Rb2CaCd2O4 (C2/m)

This crystal was derived from Cs2BaCd2O4 (C2/m; itself a constructed crystal) by replacing Cs by Rb, then replacing Ba by Ca.

We optimised the atoms and lattice with plane-wave r2SCAN in our DFT code, keeping the symmetry. We then ran the hybrid HSE06 (our DFT code) on the result. For comparison we relaxed it with PBEsol (our DFT code).

Computing times, on virtual CPUs of a shared AMD EPYC server
Method | k-points | One run
r2SCAN (our DFT code) | 6×6×6 | 88 s on 1 CPU
PBEsol (our DFT code) | 6×6×6 | 58 s on 1 CPU
OFR2 (VASP) | 6×6×6 | not given
DSH (our DFT code) | 4×4×4 | 73 s on 2 CPUs
HSE06 (our DFT code) | 4×4×4 | 72 s on 2 CPUs
One run is the wall time to compute the 9-atom cell from scratch, at fixed geometry with those k-points, plus any analysis of its bands, orbitals and charges, which differs between methods. One run of DSH (our DFT code) leaves out the run for its permittivity. Semilocal runs correct the energies, forces and stresses of HSE06 (our DFT code) for a coarse k-mesh, and a single run's time leaves them out.

The HSE06 k-mesh is coarse, which can put its gap about 0.05 eV off.

The crystal is monoclinic (C2/m). Its primitive cell in extended XYZ format, in Å:
9
Lattice="0 -3.682 0 -6.5456 1.841 -0.1129 -0.5931 1.841 -7.0359" pbc="T T T"
O -6.252 0 -4.842
O -0.887 0 -2.307
O -2.023 0 -6.318
O -5.116 0 -0.831
Cd -6.044 0 -2.696
Cd -1.095 0 -4.453
Rb -2.958 -1.841 -1.576
Rb -4.181 1.841 -5.572
Ca 0 0 0

Rb has 5 O at 2.76 to 2.93 Å; Ca has 6 O at 2.44 to 2.47 Å; Cd has 4 O at 2.08 to 2.32 Å.

Property | r2SCAN | HSE06 | PBEsol
Band gap (eV) | 1.65 | 2.54 | 1.30
Formation energy (eV/atom) | −1.667 | n/a | −1.533
Volume per atom (Å³) | 18.81 | n/a | 18.45
Mean static permittivity | 9.4 | n/a | 10.3
Bulk modulus (GPa) | n/a | n/a | 49
Harmonic-mean electron mass (m_e) | 0.431 | 0.434 | 0.394

In r2SCAN the gap is nearly direct; the valence edge is mainly O p. The hybrid DSH in our DFT code disagrees on the band gap, giving 3.86 eV.

At 0 K, r2SCAN finds no imaginary vibration at the zone centre.